Relaxed point defects in Ca2TeSe (Pmmn)

Each is one defect in a periodic cell, named by the atoms that it adds and removes. Nearby atoms may have rearranged, and its site needn't be the most stable one. Unless it was free, the lattice is the bulk crystal's, which may come from another functional.

One Se vacancy (Ca24Se11Te12, charge +2), loosely relaxed in r2SCAN+rVV10:
47
Lattice="0 6.1554 -8.6881 0 -6.1554 -8.6881 -12.9444 0 0" pbc="T T T"
Ca -9.526 1.54 -14.16
Ca -1.264 1.541 -14.16
Se -9.732 -1.481 -14.073
Se -5.395 -1.518 -14.075
Se -1.056 -1.482 -14.074
Ca -5.394 1.54 -13.992
Ca -11.867 -1.783 -12.088
Ca -7.552 -1.538 -12.064
Ca -3.237 -1.538 -12.064
Se -7.594 1.541 -11.983
Se -3.195 1.541 -11.983
Ca -5.395 -4.614 -10
Ca -9.689 -4.615 -9.894
Ca -1.101 -4.615 -9.895
Ca -5.395 1.541 -9.941
Te -9.751 -1.495 -9.826
Te -5.394 -1.529 -9.797
Te -1.039 -1.495 -9.825
Te -9.75 4.574 -9.826
Te -5.395 4.611 -9.795
Te -1.038 4.573 -9.824
Ca -9.485 1.54 -9.713
Ca -1.303 1.539 -9.715
Te -7.487 -4.614 -7.667
Te -3.302 -4.614 -7.668
Te -11.868 1.541 -7.636
Te -11.868 -4.614 -7.515
Ca -11.866 -1.537 -7.464
Ca -7.527 -1.537 -7.466
Ca -3.262 -1.538 -7.466
Te -7.468 1.541 -7.509
Te -3.32 1.541 -7.509
Ca -11.866 4.619 -7.462
Ca -7.528 4.619 -7.464
Ca -3.262 4.62 -7.465
Se -9.732 -1.59 -5.386
Se -5.395 -1.557 -5.388
Se -1.057 -1.591 -5.387
Ca -9.689 1.538 -5.344
Ca -1.1 1.539 -5.342
Ca -5.395 1.54 -5.224
Ca -7.551 -1.537 -3.376
Ca -3.237 -1.537 -3.376
Ca -11.867 -1.291 -3.4
Se -11.866 1.541 -3.303
Se -7.594 1.54 -3.293
Se -3.196 1.541 -3.294

One Se vacancy (Ca24Se11Te12, charge +1, atomic moments summing to 0.2 μB), relaxed in r2SCAN+rVV10:
47
Lattice="0 6.1554 -8.6881 0 -6.1554 -8.6881 -12.9444 0 0" pbc="T T T"
Se -9.722 -1.516 -14.078
Se -5.395 -1.53 -14.081
Se -1.067 -1.516 -14.079
Ca -9.652 1.54 -14.049
Ca -5.394 1.541 -14
Ca -1.137 1.54 -14.048
Ca -11.867 -1.678 -12.076
Ca -7.552 -1.54 -12.064
Ca -3.237 -1.539 -12.064
Se -7.571 1.54 -11.985
Se -3.218 1.541 -11.986
Ca -9.695 -4.615 -9.903
Ca -5.394 -4.615 -9.949
Ca -1.094 -4.614 -9.904
Ca -5.394 1.54 -9.938
Te -9.732 -1.517 -9.808
Te -5.395 -1.536 -9.789
Te -1.057 -1.517 -9.807
Ca -9.613 1.541 -9.839
Ca -1.176 1.541 -9.84
Te -9.732 4.598 -9.808
Te -5.394 4.616 -9.789
Te -1.058 4.6 -9.807
Te -11.868 -4.614 -7.558
Te -7.536 -4.615 -7.611
Te -3.251 -4.615 -7.611
Te -11.868 1.54 -7.618
Te -7.522 1.54 -7.572
Te -3.266 1.541 -7.571
Ca -11.866 -1.539 -7.461
Ca -7.543 -1.54 -7.461
Ca -3.247 -1.539 -7.462
Ca -11.866 4.62 -7.462
Ca -7.543 4.62 -7.461
Ca -3.247 4.621 -7.462
Se -9.723 -1.558 -5.389
Se -1.067 -1.558 -5.391
Se -5.395 -1.545 -5.393
Ca -9.694 1.54 -5.336
Ca -5.395 1.54 -5.284
Ca -1.095 1.54 -5.335
Ca -7.552 -1.535 -3.376
Ca -3.237 -1.535 -3.376
Ca -11.868 -1.395 -3.387
Se -11.866 1.541 -3.308
Se -7.568 1.54 -3.296
Se -3.222 1.541 -3.297

One Te vacancy (Ca24Se12Te11, charge +2), loosely relaxed in r2SCAN+rVV10:
47
Lattice="0 6.1554 -8.6881 0 -6.1554 -8.6881 -12.9444 0 0" pbc="T T T"
Se -9.741 -1.472 -14.096
Se -5.395 -1.518 -14.083
Se -1.05 -1.472 -14.096
Ca -5.397 1.537 -14.023
Ca -9.574 1.536 -13.864
Ca -1.217 1.536 -13.864
Ca -11.867 -1.538 -12.055
Ca -7.534 -1.54 -12.055
Ca -3.257 -1.539 -12.055
Se -11.867 1.538 -12.049
Se -7.522 1.537 -11.929
Se -3.27 1.537 -11.929
Ca -9.564 -4.618 -10.101
Ca -1.228 -4.618 -10.102
Ca -5.396 -4.619 -9.917
Ca -9.706 1.538 -9.912
Ca -5.396 1.537 -9.861
Ca -1.084 1.538 -9.913
Te -5.396 -1.553 -9.776
Te -5.398 4.626 -9.776
Te -9.75 -1.591 -9.743
Te -1.039 -1.591 -9.745
Te -9.75 4.667 -9.743
Te -1.039 4.667 -9.744
Te -7.651 -4.619 -7.602
Te -3.143 -4.62 -7.602
Te -11.868 1.538 -7.594
Te -7.586 1.537 -7.598
Te -3.202 1.537 -7.6
Ca -7.544 -1.54 -7.453
Ca -3.246 -1.54 -7.454
Ca -7.545 4.614 -7.453
Ca -3.246 4.613 -7.454
Ca -11.868 -1.451 -7.44
Ca -11.867 4.525 -7.438
Se -9.741 -1.607 -5.408
Se -5.395 -1.562 -5.394
Se -1.05 -1.608 -5.408
Ca -5.395 1.537 -5.385
Ca -9.707 1.533 -5.332
Ca -1.084 1.535 -5.332
Ca -11.867 -1.545 -3.366
Ca -7.534 -1.542 -3.366
Ca -3.257 -1.542 -3.366
Se -7.516 1.537 -3.364
Se -3.275 1.537 -3.364
Se -11.868 1.538 -3.28

One Te vacancy (Ca24Se12Te11, charge +1, atomic moments summing to 0.2 μB), relaxed in r2SCAN+rVV10:
47
Lattice="0 6.1554 -8.6881 0 -6.1554 -8.6881 -12.9444 0 0" pbc="T T T"
Se -9.727 -1.504 -14.09
Se -5.395 -1.531 -14.078
Se -1.064 -1.504 -14.09
Ca -9.696 1.537 -13.983
Ca -5.396 1.537 -14.014
Ca -1.097 1.537 -13.983
Ca -11.868 -1.538 -12.058
Ca -7.548 -1.536 -12.056
Ca -3.243 -1.536 -12.056
Se -11.868 1.538 -12.007
Se -7.565 1.537 -11.981
Se -3.227 1.537 -11.98
Ca -9.653 -4.618 -9.988
Ca -1.139 -4.618 -9.989
Ca -5.396 -4.618 -9.921
Ca -9.71 1.537 -9.915
Ca -5.395 1.537 -9.913
Ca -1.08 1.537 -9.915
Te -9.737 -1.57 -9.756
Te -1.055 -1.571 -9.757
Te -5.396 -1.544 -9.782
Te -9.737 4.644 -9.758
Te -5.395 4.618 -9.782
Te -1.054 4.645 -9.757
Te -7.6 -4.618 -7.598
Te -3.193 -4.619 -7.599
Te -11.868 1.537 -7.589
Te -7.563 1.537 -7.595
Te -3.224 1.537 -7.596
Ca -7.547 -1.538 -7.453
Ca -3.244 -1.539 -7.454
Ca -7.547 4.612 -7.454
Ca -3.244 4.612 -7.453
Ca -11.868 -1.559 -7.444
Ca -11.867 4.631 -7.445
Se -9.726 -1.576 -5.401
Se -5.395 -1.55 -5.39
Se -1.065 -1.576 -5.401
Ca -9.714 1.536 -5.327
Ca -5.395 1.537 -5.336
Ca -1.076 1.536 -5.326
Ca -11.868 -1.544 -3.37
Ca -7.548 -1.545 -3.368
Ca -3.243 -1.545 -3.367
Se -11.868 1.537 -3.275
Se -7.553 1.538 -3.318
Se -3.238 1.537 -3.318

One Ca vacancy (Ca23Se12Te12, charge -2), relaxed in r2SCAN+rVV10:
47
Lattice="0 6.1554 -8.6881 0 -6.1554 -8.6881 -12.9444 0 0" pbc="T T T"
Se -9.692 -1.54 -14.098
Se -5.392 -1.54 -14.08
Se -1.092 -1.54 -14.099
Ca -5.393 1.543 -14.014
Ca -9.743 1.608 -13.974
Ca -1.041 1.608 -13.973
Ca -11.864 -1.541 -12.062
Ca -7.581 -1.54 -12.069
Ca -3.203 -1.541 -12.069
Se -11.864 1.388 -11.99
Se -7.544 1.529 -11.985
Se -3.241 1.529 -11.985
Ca -9.759 -4.646 -9.955
Ca -1.026 -4.646 -9.957
Ca -9.759 1.565 -9.956
Ca -1.026 1.565 -9.957
Ca -5.393 -4.626 -9.913
Ca -5.392 1.545 -9.913
Te -9.699 -1.541 -9.759
Te -5.392 -1.54 -9.811
Te -1.084 -1.541 -9.759
Te -9.723 4.614 -9.788
Te -5.392 4.616 -9.812
Te -1.061 4.614 -9.787
Te -11.865 -4.614 -7.587
Te -7.549 -4.62 -7.597
Te -3.235 -4.619 -7.596
Te -11.864 1.531 -7.589
Te -7.549 1.538 -7.597
Te -3.235 1.538 -7.597
Ca -7.551 -1.541 -7.451
Ca -3.233 -1.541 -7.451
Ca -11.864 4.614 -7.493
Ca -7.586 4.614 -7.489
Ca -3.2 4.614 -7.489
Ca -11.865 -1.542 -7.344
Se -9.628 -1.542 -5.443
Se -5.391 -1.541 -5.37
Se -1.155 -1.541 -5.443
Ca -9.743 1.458 -5.287
Ca -5.393 1.531 -5.327
Ca -1.041 1.461 -5.286
Ca -7.616 -1.542 -3.371
Ca -3.166 -1.542 -3.371
Se -7.544 1.545 -3.297
Se -3.241 1.545 -3.297
Se -11.863 1.686 -3.303

One Ca vacancy (Ca23Se12Te12, charge -1, atomic moments summing to 0.6 μB), relaxed in r2SCAN+rVV10:
47
Lattice="0 6.1554 -8.6881 0 -6.1554 -8.6881 -12.9444 0 0" pbc="T T T"
Se -9.69 -1.549 -14.095
Se -5.392 -1.541 -14.075
Se -1.096 -1.538 -14.086
Ca -5.39 1.541 -14.014
Ca -9.744 1.604 -13.976
Ca -1.043 1.615 -13.975
Ca -11.868 -1.536 -12.063
Ca -7.58 -1.541 -12.061
Ca -3.207 -1.538 -12.061
Se -11.86 1.398 -11.99
Se -7.547 1.534 -11.989
Se -3.236 1.538 -11.987
Ca -9.759 -4.615 -9.964
Ca -1.036 -4.628 -9.964
Ca -9.754 1.546 -9.963
Ca -1.027 1.546 -9.969
Ca -5.391 -4.619 -9.926
Ca -5.39 1.542 -9.927
Te -5.391 -1.538 -9.805
Te -1.075 -1.54 -9.751
Te -9.779 4.625 -9.798
Te -5.386 4.617 -9.8
Te -1.017 4.61 -9.794
Te -9.713 -1.536 -9.748
Te -11.87 -4.622 -7.599
Te -7.564 -4.642 -7.611
Te -3.235 -4.619 -7.605
Te -11.865 1.527 -7.598
Te -7.551 1.535 -7.605
Te -3.22 1.552 -7.611
Ca -7.551 -1.547 -7.454
Ca -3.229 -1.54 -7.451
Ca -7.564 4.597 -7.46
Ca -3.2 4.626 -7.463
Ca -11.871 4.608 -7.434
Ca -11.869 -1.547 -7.328
Se -9.631 -1.551 -5.434
Se -5.392 -1.541 -5.385
Se -1.154 -1.539 -5.443
Ca -9.743 1.454 -5.287
Ca -5.387 1.53 -5.326
Ca -1.039 1.46 -5.286
Ca -7.603 -1.541 -3.388
Ca -3.175 -1.538 -3.391
Se -7.548 1.542 -3.3
Se -3.237 1.545 -3.301
Se -11.865 1.686 -3.299

One interstitial Se atom (Ca24Se13Te12, charge -1, atomic moments summing to 0.6 μB), loosely relaxed in r2SCAN+rVV10:
49
Lattice="0 6.1554 -8.6881 0 -6.1554 -8.6881 -12.9444 0 0" pbc="T T T"
Se -10.394 -0.64 -14.756
Se -5.394 -1.468 -14.06
Se -1.144 -1.536 -14.134
Ca -1.046 1.54 -14.051
Ca -5.401 1.574 -14.063
Ca -9.717 1.847 -14.03
Se -9.093 -2.427 -13.367
Ca -11.698 -1.531 -12.273
Ca -3.215 -1.505 -12.101
Se -11.888 1.626 -11.986
Se -7.54 1.593 -11.999
Se -3.255 1.575 -12.039
Ca -7.279 -1.339 -11.788
Ca -9.696 -4.558 -10.01
Ca -1.113 -4.556 -10.003
Ca -1.101 1.56 -9.969
Ca -5.373 -4.634 -9.911
Te -1.028 -1.482 -9.911
Ca -9.73 1.59 -9.934
Ca -5.364 1.586 -9.913
Te -1.298 4.654 -9.944
Te -9.766 4.65 -9.84
Te -9.701 -1.468 -9.75
Te -5.225 -1.524 -9.681
Te -5.466 4.614 -9.71
Te -11.963 -4.464 -7.761
Ca -12.227 4.65 -7.783
Te -7.546 -4.572 -7.635
Te -3.212 -4.599 -7.614
Te -7.546 1.547 -7.644
Te -11.887 1.601 -7.614
Te -3.237 1.558 -7.594
Ca -11.922 -1.476 -7.538
Ca -7.534 -1.513 -7.497
Ca -3.141 -1.52 -7.456
Ca -3.326 4.641 -7.453
Ca -7.821 4.634 -7.243
Se -5.414 -1.519 -5.45
Se -9.726 -1.532 -5.422
Se -1.092 -1.514 -5.408
Ca -9.722 1.239 -5.36
Ca -5.451 1.593 -5.322
Ca -1.094 1.571 -5.335
Ca -11.924 -1.519 -3.379
Ca -3.363 -1.503 -3.441
Ca -7.528 -1.547 -3.335
Se -11.914 1.492 -3.336
Se -3.273 1.578 -3.347
Se -7.438 1.339 -3.219

One interstitial Ca atom (Ca25Se12Te12, charge +2), relaxed in r2SCAN+rVV10:
49
Lattice="0 6.1554 -8.6881 0 -6.1554 -8.6881 -12.9444 0 0" pbc="T T T"
Ca -9.742 -0.162 -16.118
Se -5.336 -1.539 -13.986
Se -1.168 -1.54 -13.992
Se -9.702 -1.648 -13.935
Ca -5.361 1.546 -13.94
Ca -1.155 1.547 -13.939
Ca -9.723 1.887 -13.704
Ca -3.251 -1.561 -11.964
Ca -11.922 -1.507 -12.013
Ca -7.521 -1.503 -11.998
Se -3.257 1.522 -11.944
Se -11.911 1.57 -11.928
Se -7.541 1.575 -11.923
Ca -9.723 -4.497 -10.174
Ca -1.156 -4.609 -9.951
Ca -5.354 -4.613 -9.949
Ca -9.724 1.509 -9.865
Ca -5.381 1.516 -9.896
Ca -1.129 1.515 -9.9
Te -9.733 4.59 -9.89
Te -1.194 4.617 -9.856
Te -9.73 -1.535 -9.75
Te -5.339 4.617 -9.838
Te -5.42 -1.555 -9.739
Te -1.083 -1.551 -9.744
Te -11.985 -4.609 -7.56
Te -7.483 -4.615 -7.561
Te -3.26 -4.624 -7.574
Te -11.884 1.512 -7.58
Te -7.563 1.503 -7.583
Te -3.255 1.551 -7.581
Ca -11.902 -1.524 -7.45
Ca -3.252 -1.542 -7.464
Ca -12.378 4.431 -7.479
Ca -7.557 -1.528 -7.449
Ca -7.109 4.422 -7.44
Ca -3.261 4.628 -7.419
Se -5.412 -1.554 -5.416
Se -1.103 -1.551 -5.414
Se -9.729 -1.456 -5.373
Ca -9.721 1.533 -5.334
Ca -5.378 1.503 -5.308
Ca -1.133 1.507 -5.309
Ca -3.265 -1.558 -3.443
Ca -11.965 -1.481 -3.394
Ca -7.494 -1.483 -3.389
Se -3.256 1.519 -3.302
Se -11.92 1.556 -3.323
Se -7.53 1.552 -3.316

Se in place of one Ca atom (Ca23Se13Te12, charge +2), relaxed in r2SCAN+rVV10:
48
Lattice="0 6.1554 -8.6881 0 -6.1554 -8.6881 -12.9444 0 0" pbc="T T T"
Se -9.728 -1.541 -14.079
Se -5.393 -1.541 -14.11
Se -1.061 -1.541 -14.082
Ca -9.699 1.542 -13.997
Ca -5.395 1.539 -14.02
Ca -1.089 1.544 -13.996
Ca -11.869 -1.541 -12.091
Ca -7.491 -1.541 -12.133
Ca -3.293 -1.541 -12.133
Se -11.866 1.516 -11.983
Se -7.568 1.504 -11.978
Se -3.222 1.505 -11.979
Ca -9.689 -4.645 -9.947
Ca -5.393 -4.624 -9.901
Ca -1.101 -4.643 -9.948
Ca -5.393 1.538 -9.901
Ca -9.689 1.563 -9.948
Ca -1.101 1.562 -9.948
Te -5.39 -1.543 -9.805
Te -9.748 4.615 -9.766
Te -5.394 4.612 -9.798
Te -1.039 4.615 -9.765
Te -9.887 -1.542 -9.556
Te -0.901 -1.541 -9.553
Te -7.563 -4.614 -7.597
Te -3.225 -4.614 -7.596
Te -11.868 -4.448 -7.61
Se -11.862 -1.541 -7.622
Te -11.868 1.363 -7.61
Te -7.563 1.532 -7.598
Te -3.225 1.532 -7.597
Ca -11.866 4.614 -7.461
Ca -7.549 4.614 -7.478
Ca -3.238 4.614 -7.48
Ca -7.504 -1.541 -7.41
Ca -3.28 -1.541 -7.407
Se -9.797 -1.54 -5.491
Se -0.995 -1.54 -5.484
Se -5.395 -1.54 -5.35
Ca -9.699 1.532 -5.309
Ca -5.396 1.534 -5.332
Ca -1.089 1.53 -5.308
Ca -11.867 -1.541 -3.405
Ca -7.55 -1.542 -3.352
Ca -3.237 -1.541 -3.352
Se -11.866 1.559 -3.295
Se -7.569 1.568 -3.29
Se -3.221 1.568 -3.292

Se in place of one Ca atom (Ca23Se13Te12, charge -2), relaxed in r2SCAN+rVV10:
48
Lattice="0 6.1554 -8.6881 0 -6.1554 -8.6881 -12.9444 0 0" pbc="T T T"
Se -9.685 -1.535 -14.093
Se -5.396 -1.535 -14.056
Se -1.074 -1.525 -14.063
Ca -1.036 1.331 -13.994
Ca -5.382 1.549 -13.99
Ca -9.727 1.653 -13.965
Ca -7.615 -1.533 -12.074
Ca -11.817 -1.588 -12.003
Ca -3.213 -1.536 -12.022
Se -7.528 1.537 -11.973
Se -3.236 1.496 -11.967
Se -11.763 1.294 -11.91
Ca -0.986 1.612 -9.957
Ca -9.721 -4.651 -9.939
Ca -5.374 -4.622 -9.911
Ca -1 -4.624 -9.938
Te -5.461 -1.525 -9.855
Ca -9.684 1.555 -9.889
Ca -5.376 1.571 -9.912
Te -9.696 4.609 -9.798
Te -5.344 4.63 -9.823
Te -9.696 -1.552 -9.707
Te -1.073 -1.519 -9.732
Te -1.106 4.661 -9.631
Te -11.831 -4.627 -7.599
Te -7.521 -4.618 -7.583
Te -3.21 -4.583 -7.563
Ca -3.413 -1.54 -7.609
Te -11.826 1.539 -7.576
Te -7.493 1.547 -7.567
Te -3.215 1.555 -7.595
Ca -11.801 4.612 -7.501
Ca -7.564 4.621 -7.49
Ca -7.525 -1.537 -7.439
Ca -3.262 4.63 -7.447
Ca -11.892 -1.564 -7.166
Se -1.429 -0.929 -5.713
Se -5.355 -1.552 -5.354
Se -9.533 -1.502 -5.437
Ca -9.71 1.474 -5.281
Ca -5.345 1.523 -5.295
Ca -1 1.789 -5.256
Se -0.043 -2.409 -4.381
Ca -3.023 -1.584 -3.381
Ca -7.568 -1.531 -3.358
Se -7.517 1.555 -3.288
Se -3.221 1.597 -3.253
Se -11.829 1.663 -3.283

Se in place of one Ca atom (Ca23Se13Te12, charge -4), relaxed in r2SCAN+rVV10:
48
Lattice="0 6.1554 -8.6881 0 -6.1554 -8.6881 -12.9444 0 0" pbc="T T T"
Se -9.704 -1.615 -14.096
Se -1.08 -1.588 -14.092
Se -5.391 -1.515 -14.065
Ca -5.394 1.58 -14.001
Ca -9.958 1.946 -13.776
Ca -0.841 1.892 -13.807
Ca -7.647 -1.499 -12.092
Ca -3.142 -1.497 -12.083
Ca -11.861 -1.821 -12.031
Se -7.561 1.573 -11.976
Se -3.218 1.572 -11.979
Se -11.842 0.868 -11.719
Te -5.403 -1.478 -9.961
Ca -9.752 -4.684 -9.919
Ca -1.023 -4.665 -9.915
Ca -5.392 -4.577 -9.858
Ca -9.763 1.491 -9.897
Ca -0.997 1.522 -9.923
Ca -5.39 1.624 -9.945
Te -5.387 4.683 -9.803
Te -9.665 -1.617 -9.71
Te -1.112 -1.595 -9.714
Te -9.688 4.579 -9.749
Te -1.099 4.604 -9.732
Te -11.856 -4.632 -7.601
Ca -7.391 -1.521 -7.588
Ca -3.411 -1.501 -7.613
Te -7.482 1.59 -7.63
Te -3.293 1.61 -7.644
Te -7.565 -4.601 -7.536
Te -3.215 -4.585 -7.539
Te -11.866 1.525 -7.547
Ca -11.861 4.62 -7.472
Ca -7.585 4.649 -7.461
Ca -3.201 4.661 -7.46
Ca -11.888 -1.535 -6.933
Se -9.225 -1.276 -5.618
Se -1.595 -1.245 -5.647
Se -5.392 -1.532 -5.368
Ca -9.691 1.515 -5.296
Ca -5.384 1.538 -5.318
Ca -1.097 1.526 -5.299
Se -11.908 -2.381 -4.283
Ca -7.583 -1.485 -3.368
Ca -3.18 -1.49 -3.371
Se -11.863 1.493 -3.274
Se -7.511 1.587 -3.265
Se -3.267 1.596 -3.26

Se in place of one Ca atom (Ca23Se13Te12, charge +1, atomic moments summing to 0.6 μB), relaxed in r2SCAN+rVV10:
48
Lattice="0 6.1554 -8.6881 0 -6.1554 -8.6881 -12.9444 0 0" pbc="T T T"
Se -9.726 -1.541 -14.121
Se -5.389 -1.54 -14.112
Se -1.064 -1.541 -14.065
Ca -5.4 1.546 -14.018
Ca -9.694 1.567 -14.005
Ca -1.095 1.593 -13.984
Ca -11.827 -1.541 -12.099
Ca -7.5 -1.541 -12.112
Ca -3.29 -1.541 -12.126
Se -11.866 1.525 -11.989
Se -7.548 1.533 -11.993
Se -3.233 1.481 -11.963
Ca -9.68 -4.621 -9.957
Ca -9.68 1.54 -9.957
Ca -5.396 -4.616 -9.906
Ca -1.091 -4.644 -9.942
Ca -5.396 1.532 -9.906
Ca -1.091 1.563 -9.943
Te -9.65 -1.541 -9.835
Te -5.335 -1.543 -9.783
Te -9.767 4.615 -9.779
Te -5.423 4.614 -9.768
Te -1.049 4.615 -9.738
Te -0.865 -1.541 -9.543
Se -11.886 -1.541 -7.665
Te -7.559 -4.617 -7.602
Te -3.222 -4.618 -7.593
Te -11.859 -4.428 -7.611
Te -11.86 1.345 -7.612
Te -7.558 1.534 -7.603
Te -3.221 1.535 -7.594
Ca -7.549 -1.541 -7.452
Ca -11.874 4.613 -7.459
Ca -7.573 4.614 -7.478
Ca -3.237 4.614 -7.466
Ca -3.26 -1.542 -7.358
Se -9.756 -1.541 -5.448
Se -5.42 -1.54 -5.363
Se -1.212 -1.541 -5.271
Ca -9.693 1.506 -5.317
Ca -5.4 1.527 -5.331
Ca -1.095 1.479 -5.296
Ca -11.901 -1.541 -3.431
Ca -7.567 -1.541 -3.368
Ca -3.29 -1.542 -3.302
Se -11.865 1.549 -3.301
Se -7.548 1.539 -3.305
Se -3.233 1.591 -3.275

Se in place of one Ca atom (Ca23Se13Te12, charge -1, atomic moments summing to 0.6 μB), relaxed in r2SCAN+rVV10:
48
Lattice="0 6.1554 -8.6881 0 -6.1554 -8.6881 -12.9444 0 0" pbc="T T T"
Se -9.681 -1.519 -14.087
Se -5.39 -1.543 -14.079
Se -1.075 -1.512 -14.104
Ca -5.389 1.534 -13.999
Ca -9.706 1.636 -13.965
Ca -1.059 1.385 -13.935
Ca -7.586 -1.532 -12.081
Ca -11.826 -1.597 -12.025
Ca -3.227 -1.542 -12.046
Se -7.526 1.544 -11.976
Se -3.255 1.499 -11.963
Se -11.76 1.291 -11.88
Ca -9.725 -4.634 -9.93
Ca -5.385 -4.63 -9.915
Ca -1.005 -4.588 -9.944
Ca -5.391 1.548 -9.909
Ca -9.658 1.581 -9.882
Ca -1.025 1.556 -9.935
Te -9.68 -1.531 -9.75
Te -5.436 -1.541 -9.841
Te -9.712 4.631 -9.807
Te -5.358 4.616 -9.82
Te -1.044 4.651 -9.754
Te -1.081 -1.521 -9.743
Te -7.527 -4.616 -7.586
Te -3.191 -4.623 -7.577
Ca -3.384 -1.559 -7.572
Te -7.502 1.549 -7.564
Te -3.201 1.537 -7.59
Te -11.832 1.591 -7.593
Te -11.876 -4.562 -7.542
Ca -7.576 4.624 -7.497
Ca -3.279 4.602 -7.461
Ca -11.762 4.659 -7.485
Ca -11.782 -1.481 -7.371
Ca -7.538 -1.536 -7.447
Se -1.269 -1.071 -5.659
Se -9.593 -1.515 -5.45
Se -5.369 -1.552 -5.374
Ca -9.719 1.474 -5.278
Ca -5.361 1.528 -5.3
Ca -1.001 1.751 -5.274
Se -0.051 -2.38 -4.014
Ca -3.15 -1.573 -3.401
Ca -7.594 -1.527 -3.371
Se -7.527 1.554 -3.291
Se -3.213 1.567 -3.272
Se -11.839 1.662 -3.279

Se in place of one Ca atom (Ca23Se13Te12, charge -3, atomic moments summing to 0.6 μB), relaxed in r2SCAN+rVV10:
48
Lattice="0 6.1554 -8.6881 0 -6.1554 -8.6881 -12.9444 0 0" pbc="T T T"
Se -9.693 -1.602 -14.1
Se -5.392 -1.509 -14.054
Se -1.077 -1.525 -14.074
Ca -0.976 1.533 -13.958
Ca -5.396 1.579 -13.999
Ca -9.925 1.915 -13.829
Ca -7.635 -1.499 -12.075
Ca -11.828 -1.774 -12.019
Ca -3.179 -1.504 -12.039
Se -7.547 1.577 -11.981
Se -3.211 1.556 -11.99
Se -11.678 0.956 -11.742
Ca -0.938 1.621 -10.003
Ca -9.73 -4.696 -9.945
Ca -5.403 -4.571 -9.876
Ca -1.015 -4.618 -9.939
Te -5.427 -1.478 -9.886
Ca -5.372 1.618 -9.938
Ca -9.653 1.487 -9.837
Te -9.699 4.565 -9.788
Te -5.376 4.683 -9.81
Te -9.678 -1.623 -9.68
Te -1.071 -1.528 -9.726
Te -1.108 4.669 -9.688
Te -3.253 1.632 -7.659
Te -11.832 -4.644 -7.626
Te -3.228 -4.555 -7.567
Ca -3.365 -1.465 -7.584
Te -11.847 1.518 -7.57
Te -7.463 1.572 -7.581
Te -7.577 -4.605 -7.533
Ca -7.462 -1.523 -7.498
Ca -11.832 4.603 -7.487
Ca -7.584 4.644 -7.475
Ca -3.235 4.676 -7.454
Ca -11.925 -1.572 -7.03
Se -1.481 -1.138 -5.635
Se -9.404 -1.357 -5.513
Se -5.373 -1.524 -5.36
Ca -9.702 1.523 -5.3
Ca -5.344 1.551 -5.309
Ca -1.077 1.63 -5.315
Se -12.333 -2.621 -4.193
Ca -7.565 -1.486 -3.357
Ca -3.119 -1.507 -3.373
Se -11.855 1.528 -3.302
Se -7.512 1.58 -3.283
Se -3.246 1.614 -3.256

Te in place of one Ca atom (Ca23Se12Te13, charge -4), loosely relaxed in r2SCAN+rVV10:
48
Lattice="0 6.1554 -8.6881 0 -6.1554 -8.6881 -12.9444 0 0" pbc="T T T"
Se -9.69 -1.683 -14.123
Se -1.094 -1.551 -14.05
Se -5.437 -1.526 -14.018
Ca -5.396 1.602 -13.983
Ca -0.935 1.459 -13.9
Ca -9.959 1.951 -13.755
Ca -7.712 -1.512 -12.084
Ca -11.864 -1.915 -12.009
Ca -3.196 -1.517 -12.025
Se -3.222 1.513 -11.999
Se -7.555 1.578 -11.981
Se -11.553 0.715 -11.801
Ca -0.766 1.766 -10.176
Te -5.529 -1.493 -9.951
Ca -5.367 1.625 -9.953
Ca -9.727 -4.723 -9.923
Ca -5.391 -4.594 -9.873
Ca -1.021 -4.578 -9.888
Te -5.336 4.683 -9.864
Te -1.096 -1.49 -9.753
Ca -9.656 1.43 -9.846
Te -9.66 4.541 -9.734
Te -9.696 -1.684 -9.636
Te -1.182 4.75 -9.452
Ca -3.53 -1.46 -7.723
Te -3.286 1.688 -7.724
Te -11.821 -4.604 -7.558
Te -11.844 1.531 -7.589
Te -7.464 1.526 -7.579
Te -7.576 -4.644 -7.51
Te -3.24 -4.535 -7.537
Ca -7.499 -1.566 -7.473
Ca -7.547 4.602 -7.474
Ca -11.816 4.622 -7.443
Ca -3.334 4.691 -7.379
Ca -12.029 -1.539 -6.915
Se -1.672 -0.992 -5.934
Se -9.446 -1.372 -5.476
Se -5.394 -1.544 -5.357
Ca -1.105 1.639 -5.353
Ca -9.7 1.502 -5.295
Ca -5.312 1.497 -5.317
Te -12.516 -2.375 -3.828
Ca -2.779 -1.574 -3.438
Ca -7.554 -1.491 -3.341
Se -11.845 1.439 -3.271
Se -7.509 1.56 -3.283
Se -3.223 1.604 -3.247

Te in place of one Ca atom (Ca23Se12Te13, charge -3, atomic moments summing to 0.6 μB), relaxed in r2SCAN+rVV10:
48
Lattice="0 6.1554 -8.6881 0 -6.1554 -8.6881 -12.9444 0 0" pbc="T T T"
Se -9.693 -1.614 -14.099
Se -5.427 -1.528 -14.026
Se -1.089 -1.539 -14.046
Ca -0.996 1.417 -13.954
Ca -5.4 1.574 -13.983
Ca -9.856 1.817 -13.867
Ca -7.659 -1.523 -12.065
Ca -11.835 -1.804 -12.001
Ca -3.207 -1.523 -12.017
Se -3.237 1.51 -11.986
Se -7.546 1.559 -11.974
Se -11.611 0.909 -11.788
Ca -0.894 1.703 -10.079
Ca -9.735 -4.71 -9.932
Ca -5.395 -4.597 -9.881
Ca -1.026 -4.595 -9.914
Te -5.475 -1.503 -9.888
Ca -5.372 1.601 -9.929
Ca -9.643 1.469 -9.838
Te -9.696 4.555 -9.764
Te -5.361 4.666 -9.834
Te -9.691 -1.644 -9.657
Te -1.084 -1.498 -9.738
Te -1.184 4.725 -9.515
Te -3.261 1.643 -7.679
Te -11.839 -4.624 -7.588
Ca -3.43 -1.471 -7.627
Te -11.843 1.541 -7.588
Te -7.473 1.54 -7.567
Te -7.567 -4.634 -7.535
Te -3.241 -4.551 -7.545
Ca -7.483 -1.551 -7.466
Ca -11.823 4.615 -7.465
Ca -7.573 4.612 -7.476
Ca -3.32 4.667 -7.394
Ca -11.948 -1.548 -7.1
Se -1.521 -1.024 -5.772
Se -9.459 -1.415 -5.488
Se -5.368 -1.544 -5.342
Ca -9.714 1.497 -5.293
Ca -5.332 1.519 -5.303
Ca -1.079 1.674 -5.324
Te -12.537 -2.433 -3.946
Ca -2.973 -1.56 -3.392
Ca -7.571 -1.506 -3.349
Se -11.857 1.512 -3.282
Se -7.523 1.559 -3.282
Se -3.235 1.604 -3.246
